Relaxed crystal structures

InTaO2 (P63/mmc), relaxed in r2SCAN:
{"group": "P6_3/mmc", "cell": {"a": 2.972, "c": 14.736}, "sites": [["In", "2a", 0, 0, 0], ["Ta", "2c", "1/3", "2/3", 0.25], ["O", "4f", "1/3", "2/3", 0.6665]]}

InTaO2 (R-3), relaxed in r2SCAN:
{"group": "R-3", "cell": {"a": 12.708, "c": 8.847}, "sites": [["In", "18f", 0.3298, 0.3795, 0.2914], ["Ta", "18f", 0.122, 0.1321, 0.135], ["O", "18f", 0.1411, 0.0114, 0.2669], ["O", "18f", 0.2587, 0.1466, -0.0011]]}

InTaO2 (P21/c), relaxed in r2SCAN:
{"group": "P2_1/c", "cell": {"a": 45.812, "b": 4.812, "c": 5.651, "beta": 92.77}, "sites": [["Ta", "4e", 0.8038, 0.9967, 0.8881], ["Ta", "4e", 0.9145, 0.9776, 0.3978], ["Ta", "4e", 0.0257, 0.9779, 0.8953], ["Ta", "4e", 0.1369, 0.9841, 0.3927], ["Ta", "4e", 0.256, 1.0091, 0.8436], ["O", "4e", 0.7892, 0.1982, 0.1616], ["O", "4e", 0.9018, 0.2338, 0.6561], ["O", "4e", 0.014, 0.2332, 0.1549], ["O", "4e", 0.1258, 0.2274, 0.6588], ["O", "4e", 0.2326, 0.2085, 0.1426], ["O", "4e", 0.8211, 0.6977, 0.1043], ["O", "4e", 0.934, 0.6978, 0.5975], ["O", "4e", 0.0458, 0.6992, 0.0953], ["O", "4e", 0.1571, 0.6995, 0.5954], ["O", "4e", 0.2636, 0.7219, 1.0865], ["In", "4e", 0.3088, 0.3351, 0.6257], ["In", "4e", 0.349, 0.6333, 1.0073], ["In", "4e", 0.3922, 0.1077, 0.9308], ["In", "4e", 0.4358, 0.6059, 0.8527], ["In", "4e", 0.4788, 0.1053, 0.7869]]}

InTaO2 (P21/m), relaxed in r2SCAN:
{"group": "P2_1/m", "cell": {"a": 3.859, "b": 3.852, "c": 94.259, "beta": 91.15}, "sites": [["Ta", "2e", 0.5064, 0.25, 0.0132], ["Ta", "2e", 0.0061, 0.75, 0.0126], ["Ta", "2e", 0.0193, 0.25, 0.0397], ["Ta", "2e", 0.0388, 0.25, 0.0803], ["Ta", "2e", 0.5531, 0.25, 0.109], ["Ta", "2e", 0.5899, 0.25, 0.1493], ["Ta", "2e", 0.5737, 0.75, 0.178], ["Ta", "2e", 0.6091, 0.75, 0.2183], ["Ta", "2e", 0.1238, 0.75, 0.247], ["Ta", "2e", 0.1429, 0.75, 0.2871], ["O", "2e", 0.5173, 0.25, 0.0356], ["O", "2e", 0.0173, 0.75, 0.0356], ["O", "2e", 0.0292, 0.25, 0.0598], ["O", "2e", 0.5412, 0.25, 0.0855], ["O", "2e", 0.0384, 0.75, 0.08], ["O", "2e", 0.0497, 0.25, 0.1033], ["O", "2e", 0.551, 0.75, 0.1083], ["O", "2e", 0.5662, 0.25, 0.1289], ["O", "2e", 0.5786, 0.75, 0.1546], ["O", "2e", 0.0789, 0.25, 0.1491], ["O", "2e", 0.5834, 0.25, 0.1723], ["O", "2e", 0.083, 0.75, 0.1775], ["O", "2e", 0.5951, 0.75, 0.198], ["O", "2e", 0.1128, 0.75, 0.2236], ["O", "2e", 0.6124, 0.25, 0.2182], ["O", "2e", 0.6212, 0.75, 0.2414], ["O", "2e", 0.1241, 0.25, 0.2463], ["O", "2e", 0.1331, 0.75, 0.267], ["O", "2e", 0.6447, 0.75, 0.2902], ["O", "2e", 0.1451, 0.25, 0.2909], ["In", "2e", 0.1631, 0.75, 0.3222], ["In", "2e", 0.6717, 0.25, 0.3397], ["In", "2e", 0.1807, 0.75, 0.3581], ["In", "2e", 0.6895, 0.25, 0.3761], ["In", "2e", 0.1988, 0.75, 0.3952], ["In", "2e", 0.7083, 0.25, 0.4149], ["In", "2e", 0.2177, 0.75, 0.434], ["In", "2e", 0.7269, 0.25, 0.4528], ["In", "2e", 0.236, 0.75, 0.4714], ["In", "2e", 0.7453, 0.25, 0.4903]]}

InTaO2 (Pmm2), relaxed in r2SCAN:
{"group": "Pmm2", "cell": {"a": 3.868, "b": 3.862, "c": 92.753}, "sites": [["Ta", "1a", 0, 0, 0], ["Ta", "1d", 0.5, 0.5, -0.0006], ["Ta", "1b", 0, 0.5, 0.0257], ["Ta", "1c", 0.5, 0, 0.0258], ["Ta", "1a", 0, 0, 0.0526], ["Ta", "1a", 0, 0, 0.0939], ["Ta", "1c", 0.5, 0, 0.1229], ["Ta", "1c", 0.5, 0, 0.1638], ["Ta", "1d", 0.5, 0.5, 0.193], ["Ta", "1d", 0.5, 0.5, 0.2339], ["Ta", "1b", 0, 0.5, 0.263], ["Ta", "1b", 0, 0.5, 0.3039], ["Ta", "1a", 0, 0, 0.3331], ["Ta", "1a", 0, 0, 0.374], ["Ta", "1c", 0.5, 0, 0.4031], ["Ta", "1c", 0.5, 0, 0.444], ["Ta", "1d", 0.5, 0.5, 0.4732], ["Ta", "1d", 0.5, 0.5, 0.5141], ["Ta", "1b", 0, 0.5, 0.5431], ["Ta", "1b", 0, 0.5, 0.5839], ["O", "1b", 0, 0.5, 0.049], ["O", "1c", 0.5, 0, 0.049], ["O", "1a", 0, 0, 0.0732], ["O", "1b", 0, 0.5, 0.0938], ["O", "1c", 0.5, 0, 0.0992], ["O", "1a", 0, 0, 0.1173], ["O", "1d", 0.5, 0.5, 0.1225], ["O", "1c", 0.5, 0, 0.1433], ["O", "1a", 0, 0, 0.1639], ["O", "1d", 0.5, 0.5, 0.1693], ["O", "1c", 0.5, 0, 0.1873], ["O", "1b", 0, 0.5, 0.1926], ["O", "1d", 0.5, 0.5, 0.2134], ["O", "1c", 0.5, 0, 0.234], ["O", "1b", 0, 0.5, 0.2393], ["O", "1d", 0.5, 0.5, 0.2574], ["O", "1a", 0, 0, 0.2626], ["O", "1b", 0, 0.5, 0.2834], ["O", "1d", 0.5, 0.5, 0.304], ["O", "1a", 0, 0, 0.3094], ["O", "1b", 0, 0.5, 0.3274], ["O", "1c", 0.5, 0, 0.3327], ["O", "1a", 0, 0, 0.3535], ["O", "1b", 0, 0.5, 0.3741], ["O", "1c", 0.5, 0, 0.3795], ["O", "1a", 0, 0, 0.3975], ["O", "1d", 0.5, 0.5, 0.4027], ["O", "1c", 0.5, 0, 0.4235], ["O", "1a", 0, 0, 0.4441], ["O", "1d", 0.5, 0.5, 0.4495], ["O", "1c", 0.5, 0, 0.4675], ["O", "1b", 0, 0.5, 0.4728], ["O", "1d", 0.5, 0.5, 0.4936], ["O", "1c", 0.5, 0, 0.5142], ["O", "1b", 0, 0.5, 0.5195], ["O", "1d", 0.5, 0.5, 0.5376], ["O", "1a", 0, 0, 0.5426], ["O", "1b", 0, 0.5, 0.5636], ["O", "1d", 0.5, 0.5, 0.5872], ["O", "1a", 0, 0, 0.5878], ["In", "1b", 0, 0.5, 0.6198], ["In", "1c", 0.5, 0, 0.6375], ["In", "1b", 0, 0.5, 0.6564], ["In", "1c", 0.5, 0, 0.6747], ["In", "1b", 0, 0.5, 0.694], ["In", "1c", 0.5, 0, 0.7139], ["In", "1b", 0, 0.5, 0.7332], ["In", "1c", 0.5, 0, 0.7524], ["In", "1b", 0, 0.5, 0.7713], ["In", "1c", 0.5, 0, 0.7907], ["In", "1b", 0, 0.5, 0.8099], ["In", "1c", 0.5, 0, 0.8292], ["In", "1b", 0, 0.5, 0.8484], ["In", "1c", 0.5, 0, 0.8674], ["In", "1b", 0, 0.5, 0.8872], ["In", "1c", 0.5, 0, 0.9058], ["In", "1b", 0, 0.5, 0.9259], ["In", "1c", 0.5, 0, 0.9424], ["In", "1b", 0, 0.5, 0.9734], ["In", "1c", 0.5, 0, 0.9737]]}

Ta2O5 (I41/amd), no spin, relaxed in r2SCAN:
{"group": "I4_1/amd", "origin": 1, "cell": {"a": 3.851, "c": 26.046}, "sites": [["Ta", "8e", 0, 0, 0.0729], ["O", "4a", 0, 0, 0], ["O", "8e", 0, 0, 0.157], ["O", "8e", 0, 0, 0.3237]]}

InTaO2 (Pmm2), relaxed in r2SCAN:
{"group": "Pmm2", "cell": {"a": 3.868, "b": 3.87, "c": 91.468}, "sites": [["Ta", "1a", 0, 0, 0.0005], ["Ta", "1d", 0.5, 0.5, 0], ["Ta", "1b", 0, 0.5, 0.0285], ["Ta", "1c", 0.5, 0, 0.0246], ["Ta", "1a", 0, 0, 0.0528], ["Ta", "1c", 0.5, 0, 0.0826], ["Ta", "1c", 0.5, 0, 0.1241], ["Ta", "1d", 0.5, 0.5, 0.1536], ["Ta", "1d", 0.5, 0.5, 0.1951], ["Ta", "1b", 0, 0.5, 0.2246], ["Ta", "1b", 0, 0.5, 0.2661], ["Ta", "1a", 0, 0, 0.2956], ["Ta", "1a", 0, 0, 0.3371], ["Ta", "1c", 0.5, 0, 0.3666], ["Ta", "1c", 0.5, 0, 0.4081], ["Ta", "1d", 0.5, 0.5, 0.4376], ["Ta", "1d", 0.5, 0.5, 0.4791], ["Ta", "1b", 0, 0.5, 0.5086], ["Ta", "1b", 0, 0.5, 0.5501], ["Ta", "1a", 0, 0, 0.5798], ["O", "1b", 0, 0.5, 0.0517], ["O", "1c", 0.5, 0, 0.059], ["O", "1a", 0, 0, 0.0769], ["O", "1d", 0.5, 0.5, 0.0822], ["O", "1c", 0.5, 0, 0.1033], ["O", "1a", 0, 0, 0.1243], ["O", "1d", 0.5, 0.5, 0.1297], ["O", "1c", 0.5, 0, 0.148], ["O", "1b", 0, 0.5, 0.1533], ["O", "1d", 0.5, 0.5, 0.1743], ["O", "1c", 0.5, 0, 0.1952], ["O", "1b", 0, 0.5, 0.2007], ["O", "1d", 0.5, 0.5, 0.219], ["O", "1a", 0, 0, 0.2243], ["O", "1b", 0, 0.5, 0.2453], ["O", "1d", 0.5, 0.5, 0.2662], ["O", "1a", 0, 0, 0.2717], ["O", "1b", 0, 0.5, 0.29], ["O", "1c", 0.5, 0, 0.2953], ["O", "1a", 0, 0, 0.3163], ["O", "1b", 0, 0.5, 0.3372], ["O", "1c", 0.5, 0, 0.3427], ["O", "1a", 0, 0, 0.3609], ["O", "1d", 0.5, 0.5, 0.3663], ["O", "1c", 0.5, 0, 0.3873], ["O", "1a", 0, 0, 0.4082], ["O", "1d", 0.5, 0.5, 0.4137], ["O", "1c", 0.5, 0, 0.4319], ["O", "1b", 0, 0.5, 0.4373], ["O", "1d", 0.5, 0.5, 0.4583], ["O", "1c", 0.5, 0, 0.4792], ["O", "1b", 0, 0.5, 0.4846], ["O", "1d", 0.5, 0.5, 0.5029], ["O", "1a", 0, 0, 0.5083], ["O", "1b", 0, 0.5, 0.5293], ["O", "1d", 0.5, 0.5, 0.5505], ["O", "1a", 0, 0, 0.5554], ["O", "1b", 0, 0.5, 0.5743], ["O", "1c", 0.5, 0, 0.5794], ["O", "1a", 0, 0, 0.6002], ["In", "1d", 0.5, 0.5, 0.6077], ["In", "1a", 0, 0, 0.6351], ["In", "1d", 0.5, 0.5, 0.6538], ["In", "1a", 0, 0, 0.6731], ["In", "1d", 0.5, 0.5, 0.6917], ["In", "1a", 0, 0, 0.7113], ["In", "1d", 0.5, 0.5, 0.731], ["In", "1a", 0, 0, 0.7505], ["In", "1d", 0.5, 0.5, 0.77], ["In", "1a", 0, 0, 0.7891], ["In", "1d", 0.5, 0.5, 0.8087], ["In", "1a", 0, 0, 0.8287], ["In", "1d", 0.5, 0.5, 0.8481], ["In", "1a", 0, 0, 0.8673], ["In", "1d", 0.5, 0.5, 0.8862], ["In", "1a", 0, 0, 0.9057], ["In", "1d", 0.5, 0.5, 0.9255], ["In", "1a", 0, 0, 0.9457], ["In", "1b", 0, 0.5, 0.9729], ["In", "1c", 0.5, 0, 0.9745]]}

InTaO2 (Pm), relaxed in r2SCAN:
{"group": "Pm", "cell": {"a": 3.88, "b": 3.869, "c": 87.063, "beta": 90.02}, "sites": [["Ta", "1a", 0, 0, 0], ["Ta", "1b", 0.5, 0.5, -0.0007], ["Ta", "1b", 0.0002, 0.5, 0.0273], ["Ta", "1a", 0.5002, 0, 0.0274], ["Ta", "1a", 0.0003, 0, 0.0559], ["Ta", "1a", 0.0003, 0, 0.0998], ["Ta", "1a", 0.5001, 0, 0.1306], ["Ta", "1a", 0.4689, 0, 0.1742], ["Ta", "1b", 0.528, 0.5, 0.2051], ["Ta", "1b", 0.4984, 0.5, 0.2487], ["Ta", "1b", -0.0026, 0.5, 0.2795], ["Ta", "1b", -0.0342, 0.5, 0.3231], ["Ta", "1a", 0.0249, 0, 0.3539], ["Ta", "1a", -0.0046, 0, 0.3975], ["Ta", "1a", 0.4944, 0, 0.4284], ["Ta", "1a", 0.4628, 0, 0.472], ["Ta", "1b", 0.5224, 0.5, 0.5028], ["Ta", "1b", 0.4933, 0.5, 0.5464], ["Ta", "1b", -0.0068, 0.5, 0.5774], ["O", "1b", 0.0004, 0.5, 0.0521], ["O", "1a", 0.5002, 0, 0.0521], ["O", "1a", 0.0002, 0, 0.0778], ["O", "1b", 0.0005, 0.5, 0.0998], ["O", "1a", 0.5004, 0, 0.1054], ["O", "1a", 0.0008, 0, 0.1247], ["O", "1b", 0.5025, 0.5, 0.1302], ["O", "1a", 0.4945, 0, 0.1523], ["O", "1a", -0.0104, 0, 0.1742], ["O", "1b", 0.4947, 0.5, 0.1799], ["O", "1a", 0.5029, 0, 0.1991], ["O", "1b", 0.0081, 0.5, 0.2047], ["O", "1b", 0.5041, 0.5, 0.2267], ["O", "1a", 0.4956, 0, 0.2487], ["O", "1b", -0.0024, 0.5, 0.2543], ["O", "1b", 0.4984, 0.5, 0.2736], ["O", "1a", 0.0004, 0, 0.2791], ["O", "1b", -0.0085, 0.5, 0.3012], ["O", "1b", 0.4866, 0.5, 0.3231], ["O", "1a", -0.0084, 0, 0.3288], ["O", "1b", -0.0001, 0.5, 0.348], ["O", "1a", 0.5051, 0, 0.3535], ["O", "1a", 0.0011, 0, 0.3756], ["O", "1b", -0.0074, 0.5, 0.3976], ["O", "1a", 0.4945, 0, 0.4032], ["O", "1a", -0.0046, 0, 0.4225], ["O", "1b", 0.4974, 0.5, 0.428], ["O", "1a", 0.4885, 0, 0.4501], ["O", "1a", -0.0164, 0, 0.472], ["O", "1b", 0.4888, 0.5, 0.4777], ["O", "1a", 0.4971, 0, 0.4969], ["O", "1b", 0.0024, 0.5, 0.5024], ["O", "1b", 0.4985, 0.5, 0.5245], ["O", "1a", 0.4905, 0, 0.5465], ["O", "1b", -0.0075, 0.5, 0.552], ["O", "1b", 0.4929, 0.5, 0.5714], ["O", "1a", -0.0074, 0, 0.5777], ["O", "1b", 0.9941, 0.5, 0.599], ["In", "1a", 0.9935, 0, 0.6135], ["In", "1b", 0.4944, 0.5, 0.6362], ["In", "1a", 0.9948, 0, 0.6572], ["In", "1b", 0.495, 0.5, 0.6773], ["In", "1a", 0.9955, 0, 0.6973], ["In", "1b", 0.4961, 0.5, 0.7176], ["In", "1a", 0.9967, 0, 0.7377], ["In", "1b", 0.497, 0.5, 0.7584], ["In", "1a", 0.9976, 0, 0.7788], ["In", "1b", 0.4978, 0.5, 0.7992], ["In", "1a", 0.9983, 0, 0.8199], ["In", "1b", 0.4985, 0.5, 0.8403], ["In", "1a", 0.9987, 0, 0.8607], ["In", "1b", 0.4989, 0.5, 0.8804], ["In", "1a", 0.9992, 0, 0.9009], ["In", "1b", 0.4993, 0.5, 0.9214], ["In", "1a", -0.0005, 0, 0.9427], ["In", "1b", -0.0002, 0.5, 0.9719], ["In", "1a", 0.4998, 0, 0.9719]]}

InTaO2 (P-1), relaxed in r2SCAN:
{"group": "P-1", "cell": {"a": 5.953, "b": 5.693, "c": 39.741, "alpha": 90.52, "beta": 91.66, "gamma": 121.79}, "sites": [["Ta", "2i", 0.176, -0.051, 0.7498], ["Ta", "2i", 0.1963, -0.0132, 0.8756], ["Ta", "2i", 0.2311, 0.0118, 0.9974], ["Ta", "2i", 0.271, 0.0429, 0.1201], ["Ta", "2i", 0.2964, 0.0076, 0.2332], ["Ta", "2i", 0.1691, 0.4643, 0.817], ["Ta", "2i", 0.2128, 0.4982, 0.9414], ["Ta", "2i", 0.2503, 0.5264, 0.0636], ["Ta", "2i", 0.2789, 0.5511, 0.1853], ["O", "2i", 0.0996, 0.2053, 0.7761], ["O", "2i", 0.0967, 0.1992, 0.9058], ["O", "2i", 0.1358, 0.2277, 0.028], ["O", "2i", 0.1564, 0.2542, 0.1502], ["O", "2i", 0.1679, 0.1598, 0.2684], ["O", "2i", 0.0565, 0.6877, 0.7859], ["O", "2i", 0.1, 0.7019, 0.9109], ["O", "2i", 0.1368, 0.7289, 0.0331], ["O", "2i", 0.1679, 0.7585, 0.154], ["O", "2i", 0.3509, 0.2535, 0.8388], ["O", "2i", 0.3935, 0.2883, 0.9631], ["O", "2i", 0.4334, 0.3202, 0.0856], ["O", "2i", 0.4393, 0.301, 0.205], ["O", "2i", 0.3942, 0.8211, 0.733], ["O", "2i", 0.3479, 0.7588, 0.8523], ["O", "2i", 0.3976, 0.7915, 0.9758], ["O", "2i", 0.4352, 0.8199, 0.0981], ["O", "2i", 0.4646, 0.7826, 0.2277], ["In", "2i", 0.1043, 0.5838, 0.3298], ["In", "2i", 0.7441, 0.8728, 0.3275], ["In", "2i", 0.448, 0.2365, 0.3209], ["In", "2i", 0.7762, 0.278, 0.3951], ["In", "2i", 0.1075, 0.953, 0.3938], ["In", "2i", 0.4402, 0.6134, 0.3953], ["In", "2i", 0.1208, 0.3035, 0.4637], ["In", "2i", 0.4501, 0.9709, 0.4622], ["In", "2i", 0.7807, 0.6383, 0.4606]]}

InTaO2 (Pm), relaxed in r2SCAN:
{"group": "Pm", "cell": {"a": 3.877, "b": 3.862, "c": 92.251, "beta": 91.22}, "sites": [["Ta", "1a", 0, 0, 0], ["Ta", "1b", 0.4998, 0.5, 0.9995], ["Ta", "1b", 0.0131, 0.5, 0.0259], ["Ta", "1a", 0.5131, 0, 0.026], ["Ta", "1a", 0.0267, 0, 0.0528], ["Ta", "1a", 0.0482, 0, 0.0944], ["Ta", "1a", 0.5626, 0, 0.1235], ["Ta", "1a", 0.5541, 0, 0.1646], ["Ta", "1b", 0.6245, 0.5, 0.1938], ["Ta", "1b", 0.6167, 0.5, 0.2349], ["Ta", "1b", 0.1305, 0.5, 0.2641], ["Ta", "1b", 0.1227, 0.5, 0.3052], ["Ta", "1a", 0.1931, 0, 0.3344], ["Ta", "1a", 0.1841, 0, 0.3756], ["Ta", "1a", 0.6988, 0, 0.4047], ["Ta", "1a", 0.7477, 0, 0.4458], ["Ta", "1b", 0.7084, 0.5, 0.475], ["Ta", "1b", 0.7581, 0.5, 0.5162], ["Ta", "1b", 0.273, 0.5, 0.5451], ["Ta", "1b", 0.2937, 0.5, 0.5861], ["O", "1b", 0.0249, 0.5, 0.0493], ["O", "1a", 0.525, 0, 0.0494], ["O", "1a", 0.0372, 0, 0.0736], ["O", "1b", 0.0488, 0.5, 0.0944], ["O", "1a", 0.5511, 0, 0.0997], ["O", "1a", 0.0606, 0, 0.1179], ["O", "1b", 0.565, 0.5, 0.1231], ["O", "1a", 0.5673, 0, 0.144], ["O", "1a", 0.0733, 0, 0.1647], ["O", "1b", 0.581, 0.5, 0.1701], ["O", "1a", 0.5978, 0, 0.1882], ["O", "1b", 0.1055, 0.5, 0.1936], ["O", "1b", 0.6117, 0.5, 0.2143], ["O", "1a", 0.6144, 0, 0.2351], ["O", "1b", 0.1187, 0.5, 0.2404], ["O", "1b", 0.6285, 0.5, 0.2586], ["O", "1a", 0.1328, 0, 0.2639], ["O", "1b", 0.1354, 0.5, 0.2847], ["O", "1b", 0.6417, 0.5, 0.3055], ["O", "1a", 0.1494, 0, 0.3108], ["O", "1b", 0.1663, 0.5, 0.3289], ["O", "1a", 0.6739, 0, 0.3343], ["O", "1a", 0.1799, 0, 0.355], ["O", "1b", 0.1811, 0.5, 0.3759], ["O", "1a", 0.6859, 0, 0.3811], ["O", "1a", 0.1951, 0, 0.3993], ["O", "1b", 0.6957, 0.5, 0.4046], ["O", "1a", 0.7153, 0, 0.4254], ["O", "1a", 0.2298, 0, 0.4462], ["O", "1b", 0.7278, 0.5, 0.4515], ["O", "1a", 0.7291, 0, 0.4696], ["O", "1b", 0.2273, 0.5, 0.4751], ["O", "1b", 0.7424, 0.5, 0.4957], ["O", "1a", 0.7598, 0, 0.5167], ["O", "1b", 0.2614, 0.5, 0.5219], ["O", "1b", 0.7703, 0.5, 0.54], ["O", "1a", 0.2732, 0, 0.5455], ["O", "1b", 0.2835, 0.5, 0.5661], ["O", "1b", 0.7956, 0.5, 0.5899], ["O", "1a", 0.296, 0, 0.5906], ["In", "1a", 0.8095, 0, 0.6187], ["In", "1b", 0.3187, 0.5, 0.6369], ["In", "1a", 0.8284, 0, 0.6563], ["In", "1b", 0.3378, 0.5, 0.6751], ["In", "1a", 0.8475, 0, 0.6943], ["In", "1b", 0.3575, 0.5, 0.714], ["In", "1a", 0.8674, 0, 0.7332], ["In", "1b", 0.3775, 0.5, 0.7527], ["In", "1a", 0.8873, 0, 0.7716], ["In", "1b", 0.3972, 0.5, 0.791], ["In", "1a", 0.9071, 0, 0.8103], ["In", "1b", 0.417, 0.5, 0.8298], ["In", "1a", 0.9267, 0, 0.8491], ["In", "1b", 0.4362, 0.5, 0.8684], ["In", "1a", 0.9455, 0, 0.8872], ["In", "1b", 0.4548, 0.5, 0.9065], ["In", "1a", 0.9642, 0, 0.9259], ["In", "1b", 0.4737, 0.5, 0.9457], ["In", "1b", 0.9867, 0.5, 0.9735], ["In", "1a", 0.4867, 0, 0.9736]]}

InTaO2 (P21/c), relaxed in r2SCAN:
{"group": "P2_1/c", "cell": {"a": 38.586, "b": 4.89, "c": 5.63, "beta": 91.99}, "sites": [["In", "4e", 0.0339, 0.1115, 0.0278], ["In", "4e", 0.0769, 0.6054, 0.9958], ["In", "4e", 0.1415, 0.1845, 0.5206], ["In", "4e", 0.1995, 0.7461, 0.5326], ["Ta", "4e", 0.2131, 0.2451, 0.7852], ["Ta", "4e", 0.3045, 0.4999, 0.3505], ["Ta", "4e", 0.3746, 0.0004, 0.5207], ["Ta", "4e", 0.465, -0.0013, 0.6689], ["O", "4e", 0.2617, 0.1907, 0.7987], ["O", "4e", 0.2922, 0.7175, 0.6044], ["O", "4e", 0.3259, 0.1914, 0.5397], ["O", "4e", 0.3535, 0.6876, 0.3398], ["O", "4e", 0.3849, 0.2016, 0.2586], ["O", "4e", 0.4197, 0.6435, 0.0955], ["O", "4e", 0.4554, 0.1995, 0.9331], ["O", "4e", 0.4854, 0.6827, 0.8459]]}
